Relaxed point defects in Al3Zr3Mg (P-6m2)

Each is one defect in a periodic cell, named by the atoms that it adds and removes. Nearby atoms may have rearranged, and its site needn't be the most stable one. Unless it was free, the lattice is the bulk crystal's, which may come from another functional.

One Mg vacancy (Al24Mg7Zr24), relaxed in r2SCAN:
55
Lattice="5.4025 9.3575 0 5.4025 -9.3575 0 0 0 -10.8312" pbc="T T T"
Al 4.084 -6.998 -10.819
Al 5.401 -4.716 -10.819
Al 1.384 -2.322 -10.819
Al 4.019 -2.322 -10.819
Al 6.721 2.359 -10.819
Al 5.404 4.641 -10.819
Zr 8.104 -4.636 -9.459
Zr 5.44 -0.021 -9.459
Zr 10.768 -0.021 -9.459
Zr 2.701 -4.679 -9.426
Zr 5.515 -6.303 -8.123
Mg 5.382 -3.131 -8.123
Zr 8.104 -1.56 -8.123
Zr 2.701 -1.43 -8.123
Mg 8.104 1.583 -8.123
Zr 5.291 3.054 -8.123
Mg 5.423 6.227 -8.123
Zr 2.701 -4.679 -6.82
Zr 8.104 -4.636 -6.788
Zr 5.44 -0.021 -6.788
Zr 10.768 -0.021 -6.788
Al 4.084 -6.998 -5.428
Al 6.727 -7.003 -5.391
Al 5.401 -4.716 -5.428
Al 1.384 -2.322 -5.428
Al 4.019 -2.322 -5.428
Al 6.783 -2.322 -5.413
Al 9.425 -2.322 -5.413
Al 2.701 -0.03 -5.391
Al 8.104 -0.034 -5.413
Al 4.078 2.354 -5.391
Al 6.721 2.359 -5.428
Al 5.404 4.641 -5.428
Zr 2.701 -4.679 -4.041
Zr 0.002 0.001 -4.037
Zr 5.401 0.001 -4.037
Zr 2.701 4.677 -4.037
Zr 5.403 -6.238 -2.708
Mg 5.401 -3.12 -2.708
Zr 2.701 -1.559 -2.708
Zr 8.104 -1.56 -2.708
Mg 2.701 1.56 -2.708
Mg 8.104 1.562 -2.708
Zr 5.402 3.119 -2.708
Mg 5.404 6.237 -2.708
Zr 2.701 -4.679 -1.374
Zr 0.002 0.001 -1.379
Zr 5.401 0.001 -1.379
Zr 2.701 4.677 -1.379
Al 6.727 -7.003 -0.024
Al 6.783 -2.322 -0.003
Al 9.425 -2.322 -0.003
Al 2.701 -0.03 -0.024
Al 8.104 -0.034 -0.003
Al 4.078 2.354 -0.024

One Zr vacancy (Al24Mg8Zr23, net moment 2.8 μB), relaxed in r2SCAN:
55
Lattice="5.4025 9.3575 0 5.4025 -9.3575 0 0 0 -10.8312" pbc="T T T"
Al 4.069 -6.99 -10.82
Al 6.736 -6.99 -10.82
Al 1.383 -2.339 -10.82
Al 9.422 -2.339 -10.82
Al 2.717 -0.029 -10.82
Al 8.088 -0.029 -10.82
Zr 2.705 -4.677 -9.455
Zr 8.101 -4.677 -9.455
Zr 5.403 -0.004 -9.455
Zr 5.403 -6.238 -8.135
Mg 5.403 -3.119 -8.122
Zr 2.702 -1.56 -8.135
Zr 8.104 -1.56 -8.135
Mg 2.754 1.59 -8.12
Mg 8.051 1.59 -8.12
Zr 5.403 3.119 -8.12
Mg 5.403 6.178 -8.12
Zr 0 0 -6.994
Zr 2.703 -4.678 -6.791
Zr 8.102 -4.678 -6.791
Zr 5.403 -0.002 -6.791
Al 4.09 -7.029 -5.443
Al 6.715 -7.029 -5.443
Al 5.403 -4.726 -5.421
Al 1.36 -2.301 -5.443
Al 4.011 -2.316 -5.421
Al 6.794 -2.316 -5.421
Al 9.445 -2.301 -5.443
Al 2.673 -0.027 -5.443
Al 8.132 -0.027 -5.443
Al 4.081 2.356 -5.405
Al 6.724 2.356 -5.405
Al 5.403 4.645 -5.405
Zr 2.7 -4.679 -4.026
Zr 0 0 -4.049
Zr 5.403 0.001 -4.026
Zr 2.702 4.678 -4.026
Zr 5.403 -6.279 -2.693
Mg 5.403 -3.119 -2.724
Zr 2.666 -1.539 -2.693
Zr 8.139 -1.539 -2.693
Mg 2.687 1.551 -2.689
Mg 8.118 1.551 -2.689
Zr 5.403 3.119 -2.706
Mg 5.403 6.255 -2.689
Zr 2.706 -4.676 -1.403
Zr 8.099 -4.676 -1.403
Zr 5.403 -0.005 -1.403
Zr 0 0 -1.077
Al 5.403 -4.715 -0.007
Al 4.02 -2.321 -0.007
Al 6.785 -2.321 -0.007
Al 4.083 2.357 -0.006
Al 6.722 2.357 -0.006
Al 5.403 4.643 -0.006

One Al vacancy (Al23Mg8Zr24), relaxed in r2SCAN:
55
Lattice="5.4025 9.3575 0 5.4025 -9.3575 0 0 0 -10.8312" pbc="T T T"
Zr 2.727 -4.693 -9.451
Zr 5.386 0.009 -9.45
Zr 2.736 4.727 -9.457
Zr 5.378 9.303 -9.457
Zr 5.4 -6.237 -8.141
Mg 5.402 -3.119 -8.13
Zr 8.107 -1.561 -8.119
Zr 2.696 -1.547 -8.13
Mg 2.715 1.552 -8.093
Mg 8.104 1.56 -8.13
Zr 5.389 3.117 -8.13
Mg 5.403 6.238 -8.122
Zr 5.398 -9.349 -6.814
Zr 2.704 -4.681 -6.797
Zr 8.094 -4.679 -6.814
Zr 5.403 0 -6.799
Al 4.084 -7.001 -5.416
Al 6.72 -6.999 -5.416
Al 5.404 -4.715 -5.416
Al 1.376 -2.316 -5.416
Al 4.017 -2.32 -5.416
Al 6.782 -2.324 -5.416
Al 9.421 -2.32 -5.416
Al 2.698 -0.032 -5.416
Al 8.105 -0.033 -5.416
Al 4.077 2.358 -5.416
Al 6.719 2.36 -5.416
Al 5.395 4.645 -5.416
Zr 5.398 -9.349 -4.017
Zr 2.704 -4.681 -4.034
Zr 8.094 -4.679 -4.017
Zr 5.403 0 -4.033
Zr 5.4 -6.237 -2.69
Mg 5.402 -3.119 -2.701
Zr 8.107 -1.561 -2.712
Zr 2.696 -1.547 -2.701
Mg 2.715 1.552 -2.738
Mg 8.104 1.56 -2.701
Zr 5.389 3.117 -2.701
Mg 5.403 6.238 -2.709
Zr 2.727 -4.693 -1.38
Zr 5.386 0.009 -1.381
Zr 2.736 4.727 -1.374
Zr 5.378 9.303 -1.374
Al 4.158 -7.026 0
Al 5.462 -4.766 0
Al 1.399 -2.349 0
Al 4.029 -2.326 0
Al 6.783 -2.311 0
Al 9.43 -2.325 0
Al 2.671 -0.026 0
Al 8.094 -0.04 0
Al 4.06 2.378 0
Al 6.73 2.353 0
Al 5.435 4.641 0
